Relaxed structures from a DFT study of CH2 adsorbed on β-Si3N4(0001) with 6.0 NH2 and 6.0 NH per nm²

They can include metastable forms and reference structures, such as a clean host or a free molecule. Learned potentials proposed many of the starting structures, and made any amorphous part.

A slab (CH47N69Si45), relaxed in r2SCAN+rVV10 with the first 60 atoms held:
162
Lattice="13.1581 0 0 -6.5791 11.3953 0 0 0 26" pbc="T T F"
H 10.907 0.976 5
H 6.859 1.361 5
H 1.971 1.461 5
H 4.328 4.775 5
H 0.28 5.159 5
H 8.55 5.26 5
H -2.251 8.573 5
H 6.859 8.957 5
H 1.971 9.058 5
H 4.546 1.866 5.36
H -0.657 2.727 5.36
H 9.268 3.005 5.359
H -2.033 5.664 5.36
H 5.922 6.525 5.36
H 2.689 6.803 5.359
H 4.546 9.463 5.36
H -0.657 10.323 5.36
H -3.89 10.602 5.359
N 8.772 0 6.197
Si 10.487 0.212 6.197
Si 7.731 1.379 6.197
Si 1.52 2.207 6.197
N -0.203 2.392 6.197
N 4.609 2.426 6.197
N 8.752 2.779 6.197
N 2.193 3.798 6.197
Si 3.908 4.011 6.197
Si 1.152 5.177 6.197
Si 8.099 6.006 6.197
N -1.97 6.225 6.197
N 6.376 6.191 6.197
N 2.173 6.577 6.197
N -4.386 7.597 6.197
Si -2.672 7.809 6.197
Si 7.731 8.975 6.197
Si 1.52 9.804 6.197
N -0.203 9.989 6.197
N 4.609 10.023 6.197
N -4.406 10.375 6.197
N 4.386 0 7.649
N 10.985 1.02 7.649
N 1.97 1.372 7.649
N 6.782 1.406 7.649
Si 5.059 1.591 7.649
Si -1.152 2.42 7.649
Si 9.251 3.586 7.649
N -2.193 3.799 7.649
N 4.406 4.818 7.649
N 0.203 5.205 7.649
N 8.549 5.171 7.649
Si -1.52 5.389 7.649
Si 5.427 6.218 7.649
Si 2.672 7.384 7.649
N 4.386 7.597 7.649
N -2.173 8.617 7.649
N 1.97 8.969 7.649
N 6.782 9.003 7.649
Si 5.059 9.188 7.649
Si -1.152 10.017 7.649
Si -3.908 11.183 7.649
N 8.771 0 9.124
Si 10.49 0.2 9.104
Si 7.74 1.389 9.101
Si 1.508 2.213 9.091
N -0.218 2.388 9.094
N 4.617 2.414 9.1
N 8.755 2.795 9.096
N 2.192 3.8 9.122
Si 3.911 4.003 9.103
Si 1.156 5.192 9.108
Si 8.083 6.008 9.102
N -1.959 6.211 9.098
N 6.358 6.191 9.097
N 2.18 6.593 9.095
N -4.386 7.597 9.13
Si -2.664 7.794 9.101
Si 7.738 8.986 9.102
Si 1.509 9.805 9.101
N -0.217 9.986 9.094
N 4.618 10.011 9.095
N -4.396 10.388 9.095
N 1.982 1.383 10.542
Si -1.178 2.408 10.545
Si -3.9 11.197 10.549
N 10.972 1.007 10.556
N 6.801 1.408 10.56
Si 5.082 1.583 10.553
Si 9.243 3.609 10.555
N 10.96 3.802 10.645
N 4.399 4.807 10.557
N 0.221 5.213 10.564
N 8.528 5.181 10.558
Si -1.494 5.385 10.563
Si 5.411 6.207 10.56
Si 2.664 7.4 10.559
N -2.17 8.601 10.556
N 1.959 8.98 10.556
N 6.797 9.024 10.558
Si 5.074 9.187 10.559
Si -1.155 9.998 10.554
N 4.385 7.6 10.654
N -2.183 11.389 10.651
N -0.155 2.377 11.897
N 4.578 2.465 11.928
N 8.748 2.738 11.942
N 6.418 6.215 11.943
N -2.013 6.252 11.943
N 2.154 6.531 11.934
N -0.147 10.013 11.936
N 4.575 10.059 11.941
N -4.4 10.341 11.95
Si 10.494 0.239 12.04
Si 7.739 1.363 12.017
Si 1.521 2.249 11.96
Si 3.9 4.032 12.029
Si 8.114 6.015 12.022
Si -2.679 7.82 12.018
Si 7.721 8.968 12.022
Si 1.55 9.805 12.025
Si 1.134 5.165 12.057
N 8.781 0.002 12.189
N 2.2 3.795 12.157
N -4.387 7.608 12.179
H 9.512 2.692 12.617
H -2.427 5.621 12.628
H 6.069 6.879 12.632
H 4.176 9.427 12.633
H -3.618 10.232 12.598
H -0.527 10.636 12.643
H 2.869 6.545 12.657
H 4.707 1.931 12.777
H -0.537 2.747 12.762
H 1.45 0.383 13.313
N 8.687 5.194 13.429
N -2.245 8.738 13.424
N 6.731 8.909 13.434
N 2.099 8.977 13.435
N 10.917 1.129 13.452
N 1.82 1.32 13.494
N 6.751 1.349 13.456
N 4.328 4.884 13.454
N 0.285 5.156 13.531
H 8.401 4.237 13.572
H 1.75 8.047 13.62
H -1.256 8.877 13.581
H 6.063 9.652 13.582
H 2.813 1.161 13.689
H 5.283 5.133 13.651
H -0.533 5.728 13.656
H 11.87 1.319 13.762
H 6.397 2.249 13.755
H 0.253 4.285 14.057
H 7.221 0.91 14.237
H 10.329 0.94 14.251
H 3.771 4.719 14.278
H 8.648 5.728 14.285
H -2.694 8.411 14.269
H 7.224 8.682 14.287
H 2.134 9.533 14.277
C 1.019 2.015 14.613
H 1.673 2.83 14.951
H 0.996 1.286 15.434

A slab (CH47N69Si45), relaxed in r2SCAN+rVV10 with the first 60 atoms held:
162
Lattice="13.1581 0 0 -6.5791 11.3953 0 0 0 26" pbc="T T F"
H 10.907 0.976 5
H 6.859 1.361 5
H 1.971 1.461 5
H 4.328 4.775 5
H 0.28 5.159 5
H 8.55 5.26 5
H -2.251 8.573 5
H 6.859 8.957 5
H 1.971 9.058 5
H 4.546 1.866 5.36
H -0.657 2.727 5.36
H 9.268 3.005 5.359
H -2.033 5.664 5.36
H 5.922 6.525 5.36
H 2.689 6.803 5.359
H 4.546 9.463 5.36
H -0.657 10.323 5.36
H -3.89 10.602 5.359
N 8.772 0 6.197
Si 10.487 0.212 6.197
Si 7.731 1.379 6.197
Si 1.52 2.207 6.197
N -0.203 2.392 6.197
N 4.609 2.426 6.197
N 8.752 2.779 6.197
N 2.193 3.798 6.197
Si 3.908 4.011 6.197
Si 1.152 5.177 6.197
Si 8.099 6.006 6.197
N -1.97 6.225 6.197
N 6.376 6.191 6.197
N 2.173 6.577 6.197
N -4.386 7.597 6.197
Si -2.672 7.809 6.197
Si 7.731 8.975 6.197
Si 1.52 9.804 6.197
N -0.203 9.989 6.197
N 4.609 10.023 6.197
N -4.406 10.375 6.197
N 4.386 0 7.649
N 10.985 1.02 7.649
N 1.97 1.372 7.649
N 6.782 1.406 7.649
Si 5.059 1.591 7.649
Si -1.152 2.42 7.649
Si 9.251 3.586 7.649
N -2.193 3.799 7.649
N 4.406 4.818 7.649
N 0.203 5.205 7.649
N 8.549 5.171 7.649
Si -1.52 5.389 7.649
Si 5.427 6.218 7.649
Si 2.672 7.384 7.649
N 4.386 7.597 7.649
N -2.173 8.617 7.649
N 1.97 8.969 7.649
N 6.782 9.003 7.649
Si 5.059 9.188 7.649
Si -1.152 10.017 7.649
Si -3.908 11.183 7.649
N 8.773 -0.001 9.124
Si 10.491 0.203 9.102
Si 7.74 1.388 9.104
Si 1.504 2.204 9.108
N -0.221 2.39 9.095
N 4.62 2.416 9.094
N 8.758 2.792 9.095
N 2.192 3.796 9.122
Si 3.908 3.998 9.091
Si 1.156 5.184 9.103
Si 8.086 6.007 9.102
N -1.962 6.209 9.097
N 6.36 6.193 9.095
N 2.18 6.59 9.1
N -4.387 7.597 9.13
Si -2.665 7.795 9.102
Si 7.74 8.99 9.101
Si 1.506 9.807 9.101
N -0.219 9.983 9.096
N 4.619 10.014 9.094
N -4.4 10.392 9.098
Si 5.082 1.575 10.546
N 4.39 4.824 10.541
Si 5.411 6.218 10.548
N 10.981 1.005 10.556
N 1.954 1.383 10.563
N 6.8 1.402 10.556
Si -1.162 2.406 10.559
Si 9.244 3.599 10.559
N 0.217 5.205 10.557
N 8.524 5.173 10.558
Si -1.502 5.381 10.56
Si 2.667 7.408 10.553
N -2.172 8.593 10.558
N 1.959 8.985 10.56
N 6.795 9.014 10.556
Si 5.077 9.194 10.554
Si -1.168 9.999 10.555
Si -3.916 11.207 10.562
N -2.194 11.389 10.645
N 10.962 3.796 10.654
N 4.386 7.608 10.65
N -0.154 2.398 11.934
N 4.598 2.476 11.898
N 8.737 2.731 11.941
N -2.012 6.25 11.943
N 6.403 6.212 11.95
N 2.156 6.53 11.928
N -0.166 10.006 11.942
N 4.56 10.06 11.936
N -4.408 10.325 11.942
Si 10.47 0.238 12.024
Si 7.704 1.372 12.04
Si 3.87 3.992 11.959
Si 1.137 5.16 12.029
Si 8.11 6.001 12.022
Si -2.688 7.818 12.022
Si 7.725 8.963 12.018
Si 1.529 9.818 12.017
Si 1.539 2.197 12.056
N 8.766 0.006 12.189
N 2.192 3.806 12.157
N 8.763 7.591 12.179
H 9.484 2.702 12.633
H -2.413 5.615 12.632
H 6.105 6.943 12.599
H 4.21 9.42 12.643
H -3.655 10.282 12.628
H -0.508 10.691 12.616
H -0.524 3.012 12.656
H 4.464 1.96 12.762
H 2.555 6.907 12.777
H 5.523 4.861 13.313
N 10.914 1.127 13.435
N 8.655 5.173 13.435
N -2.263 8.725 13.429
N 6.713 8.88 13.424
N 6.721 1.292 13.452
N 1.973 1.467 13.529
N 4.525 4.717 13.492
N 0.187 5.105 13.454
N 2.036 8.97 13.456
H 11.893 1.29 13.618
H 8.346 4.223 13.581
H -1.291 8.956 13.572
H 6.097 9.666 13.58
H 1.887 0.472 13.657
H 4.171 5.658 13.686
H -0.506 5.807 13.653
H 6.078 2.021 13.762
H 1.433 8.213 13.753
H 2.737 1.878 14.061
H 2.178 9.597 14.238
H 7.178 0.876 14.251
H 10.416 0.878 14.277
H 0.608 4.702 14.277
H 8.605 5.713 14.287
H -2.706 8.425 14.285
H 7.221 8.655 14.269
C 4.319 3.678 14.614
H 3.289 3.847 14.955
H 4.967 4.019 15.432

A slab (CH47N69Si45), relaxed in r2SCAN+rVV10 with the first 60 atoms held:
162
Lattice="13.1581 0 0 -6.5791 11.3953 0 0 0 26" pbc="T T F"
H 10.907 0.976 5
H 6.859 1.361 5
H 1.971 1.461 5
H 4.328 4.775 5
H 0.28 5.159 5
H 8.55 5.26 5
H -2.251 8.573 5
H 6.859 8.957 5
H 1.971 9.058 5
H 4.546 1.866 5.36
H -0.657 2.727 5.36
H 9.268 3.005 5.359
H -2.033 5.664 5.36
H 5.922 6.525 5.36
H 2.689 6.803 5.359
H 4.546 9.463 5.36
H -0.657 10.323 5.36
H -3.89 10.602 5.359
N 8.772 0 6.197
Si 10.487 0.212 6.197
Si 7.731 1.379 6.197
Si 1.52 2.207 6.197
N -0.203 2.392 6.197
N 4.609 2.426 6.197
N 8.752 2.779 6.197
N 2.193 3.798 6.197
Si 3.908 4.011 6.197
Si 1.152 5.177 6.197
Si 8.099 6.006 6.197
N -1.97 6.225 6.197
N 6.376 6.191 6.197
N 2.173 6.577 6.197
N -4.386 7.597 6.197
Si -2.672 7.809 6.197
Si 7.731 8.975 6.197
Si 1.52 9.804 6.197
N -0.203 9.989 6.197
N 4.609 10.023 6.197
N -4.406 10.375 6.197
N 4.386 0 7.649
N 10.985 1.02 7.649
N 1.97 1.372 7.649
N 6.782 1.406 7.649
Si 5.059 1.591 7.649
Si -1.152 2.42 7.649
Si 9.251 3.586 7.649
N -2.193 3.799 7.649
N 4.406 4.818 7.649
N 0.203 5.205 7.649
N 8.549 5.171 7.649
Si -1.52 5.389 7.649
Si 5.427 6.218 7.649
Si 2.672 7.384 7.649
N 4.386 7.597 7.649
N -2.173 8.617 7.649
N 1.97 8.969 7.649
N 6.782 9.003 7.649
Si 5.059 9.188 7.649
Si -1.152 10.017 7.649
Si -3.908 11.183 7.649
N 8.772 0.001 9.132
Si 10.493 0.201 9.103
Si 7.737 1.391 9.102
Si 1.505 2.207 9.103
N -0.22 2.392 9.096
N 4.616 2.412 9.095
N 8.759 2.792 9.095
N 2.193 3.797 9.131
Si 3.914 3.998 9.102
Si 1.159 5.189 9.102
Si 8.085 6.006 9.102
N -1.963 6.212 9.094
N 6.36 6.19 9.095
N 2.181 6.59 9.095
N -4.386 7.597 9.132
Si -2.665 7.797 9.101
Si 7.738 8.987 9.102
Si 1.507 9.805 9.102
N -0.219 9.988 9.095
N 4.617 10.01 9.095
N -4.398 10.388 9.094
N 4.387 -0.001 10.647
N 10.991 1.003 10.557
N 1.948 1.371 10.559
N 6.793 1.422 10.557
Si 5.074 1.587 10.558
Si -1.165 2.41 10.557
Si 9.245 3.602 10.556
N -2.195 3.8 10.646
N 4.412 4.8 10.557
N 0.215 5.22 10.555
N 8.53 5.175 10.557
Si -1.504 5.386 10.555
Si 5.416 6.207 10.557
Si 2.667 7.401 10.556
N 4.386 7.597 10.649
N -2.167 8.598 10.556
N 1.952 8.974 10.556
N 6.795 9.018 10.557
Si 5.074 9.184 10.557
Si -1.162 10.004 10.556
Si -3.91 11.196 10.554
N -0.162 2.433 11.941
N 4.553 2.449 11.94
N 8.753 2.725 11.938
N -2.016 6.249 11.939
N 6.422 6.22 11.938
N 2.172 6.526 11.939
N -0.157 10.017 11.938
N 4.561 10.049 11.939
N -4.391 10.311 11.936
Si 10.475 0.227 12.02
Si 7.723 1.363 12.02
Si 1.533 2.213 12.017
Si 3.894 4.025 12.019
Si 1.143 5.164 12.019
Si 8.116 6.006 12.02
Si -2.681 7.821 12.018
Si 7.725 8.956 12.019
Si 1.537 9.806 12.02
N 8.771 0 12.184
N 2.19 3.801 12.175
N -4.385 7.595 12.184
H 4.125 1.818 12.619
H 9.51 2.679 12.62
H -0.497 3.125 12.611
H -2.43 5.616 12.621
H 2.928 6.481 12.622
H 6.082 6.897 12.621
H 4.143 9.416 12.62
H -3.619 10.238 12.6
H -0.495 10.697 12.619
H 1.829 0.374 13.392
N 10.916 1.131 13.426
N 6.719 1.293 13.426
N 2.053 1.361 13.43
N 4.336 4.928 13.425
N 0.143 5.089 13.426
N 8.677 5.174 13.428
N -2.242 8.726 13.425
N 6.724 8.894 13.426
N 2.098 8.975 13.428
H 11.894 1.352 13.546
H 6.047 2.035 13.555
H 8.365 4.222 13.561
H 5.316 5.135 13.553
H -0.519 5.837 13.576
H 1.787 8.024 13.563
H -1.262 8.934 13.556
H 6.056 9.641 13.553
H 10.499 0.803 14.286
H 7.213 1.087 14.283
H 3.911 4.606 14.283
H 0.624 4.837 14.278
H 8.611 5.708 14.283
H -2.671 8.404 14.28
H 7.221 8.693 14.282
H 2.036 9.511 14.282
C 1.789 1.94 14.739
H 2.21 2.947 14.79
H 0.719 2.024 14.989
H 2.265 1.344 15.523

A slab (CH47N69Si45), relaxed in r2SCAN+rVV10 with the first 60 atoms held:
162
Lattice="13.1581 0 0 -6.5791 11.3953 0 0 0 26" pbc="T T F"
H 10.907 0.976 5
H 6.859 1.361 5
H 1.971 1.461 5
H 4.328 4.775 5
H 0.28 5.159 5
H 8.55 5.26 5
H -2.251 8.573 5
H 6.859 8.957 5
H 1.971 9.058 5
H 4.546 1.866 5.36
H -0.657 2.727 5.36
H 9.268 3.005 5.359
H -2.033 5.664 5.36
H 5.922 6.525 5.36
H 2.689 6.803 5.359
H 4.546 9.463 5.36
H -0.657 10.323 5.36
H -3.89 10.602 5.359
N 8.772 0 6.197
Si 10.487 0.212 6.197
Si 7.731 1.379 6.197
Si 1.52 2.207 6.197
N -0.203 2.392 6.197
N 4.609 2.426 6.197
N 8.752 2.779 6.197
N 2.193 3.798 6.197
Si 3.908 4.011 6.197
Si 1.152 5.177 6.197
Si 8.099 6.006 6.197
N -1.97 6.225 6.197
N 6.376 6.191 6.197
N 2.173 6.577 6.197
N -4.386 7.597 6.197
Si -2.672 7.809 6.197
Si 7.731 8.975 6.197
Si 1.52 9.804 6.197
N -0.203 9.989 6.197
N 4.609 10.023 6.197
N -4.406 10.375 6.197
N 4.386 0 7.649
N 10.985 1.02 7.649
N 1.97 1.372 7.649
N 6.782 1.406 7.649
Si 5.059 1.591 7.649
Si -1.152 2.42 7.649
Si 9.251 3.586 7.649
N -2.193 3.799 7.649
N 4.406 4.818 7.649
N 0.203 5.205 7.649
N 8.549 5.171 7.649
Si -1.52 5.389 7.649
Si 5.427 6.218 7.649
Si 2.672 7.384 7.649
N 4.386 7.597 7.649
N -2.173 8.617 7.649
N 1.97 8.969 7.649
N 6.782 9.003 7.649
Si 5.059 9.188 7.649
Si -1.152 10.017 7.649
Si -3.908 11.183 7.649
N 8.772 0.001 9.132
Si 10.493 0.201 9.103
Si 7.737 1.391 9.102
Si 1.505 2.207 9.103
N -0.22 2.392 9.096
N 4.617 2.412 9.095
N 8.759 2.792 9.095
N 2.193 3.797 9.131
Si 3.914 3.998 9.102
Si 1.159 5.189 9.102
Si 8.085 6.006 9.102
N -1.963 6.212 9.094
N 6.36 6.191 9.095
N 2.181 6.59 9.095
N -4.386 7.597 9.132
Si -2.665 7.797 9.102
Si 7.738 8.987 9.102
Si 1.506 9.805 9.102
N -0.218 9.989 9.095
N 4.617 10.01 9.095
N -4.398 10.388 9.094
N 4.387 -0.001 10.648
N 10.991 1.003 10.558
N 1.949 1.372 10.559
N 6.794 1.421 10.557
Si 5.074 1.587 10.558
Si -1.164 2.41 10.558
Si 9.245 3.602 10.556
N -2.195 3.8 10.647
N 4.412 4.8 10.556
N 0.215 5.22 10.555
N 8.53 5.175 10.557
Si -1.504 5.386 10.556
Si 5.416 6.207 10.557
Si 2.667 7.401 10.556
N 4.386 7.597 10.649
N -2.167 8.598 10.556
N 1.953 8.974 10.556
N 6.795 9.018 10.557
Si 5.075 9.184 10.557
Si -1.162 10.004 10.556
Si -3.91 11.196 10.555
N -0.161 2.432 11.941
N 4.554 2.449 11.94
N 8.754 2.725 11.938
N -2.015 6.249 11.939
N 6.422 6.22 11.938
N 2.172 6.526 11.939
N -0.157 10.017 11.938
N 4.561 10.049 11.939
N -4.392 10.312 11.937
Si 10.476 0.227 12.02
Si 7.723 1.363 12.02
Si 1.534 2.213 12.017
Si 3.895 4.026 12.019
Si 1.143 5.164 12.019
Si 8.116 6.006 12.02
Si -2.68 7.821 12.018
Si 7.725 8.956 12.018
Si 1.537 9.806 12.02
N 8.771 0 12.184
N 2.191 3.801 12.175
N -4.385 7.595 12.184
H 4.125 1.818 12.617
H 9.51 2.679 12.62
H -0.497 3.123 12.612
H -2.43 5.616 12.622
H 2.928 6.481 12.622
H 6.082 6.897 12.62
H 4.144 9.416 12.621
H -3.62 10.239 12.6
H -0.495 10.697 12.619
H 1.832 0.375 13.397
N 10.916 1.131 13.426
N 6.72 1.293 13.426
N 2.059 1.362 13.428
N 4.338 4.929 13.424
N 0.144 5.089 13.427
N 8.676 5.174 13.428
N -2.242 8.726 13.425
N 6.723 8.893 13.426
N 2.098 8.975 13.428
H 11.895 1.35 13.547
H 6.047 2.036 13.555
H 8.364 4.222 13.561
H 5.318 5.136 13.552
H -0.518 5.836 13.577
H 1.786 8.024 13.563
H -1.262 8.934 13.556
H 6.056 9.641 13.553
H 10.498 0.803 14.286
H 7.214 1.088 14.283
H 3.913 4.609 14.283
H 0.626 4.837 14.278
H 8.611 5.708 14.283
H -2.671 8.403 14.28
H 7.22 8.691 14.282
H 2.036 9.511 14.282
C 1.826 1.945 14.741
H 2.242 2.955 14.775
H 0.763 2.025 15.018
H 2.326 1.358 15.515
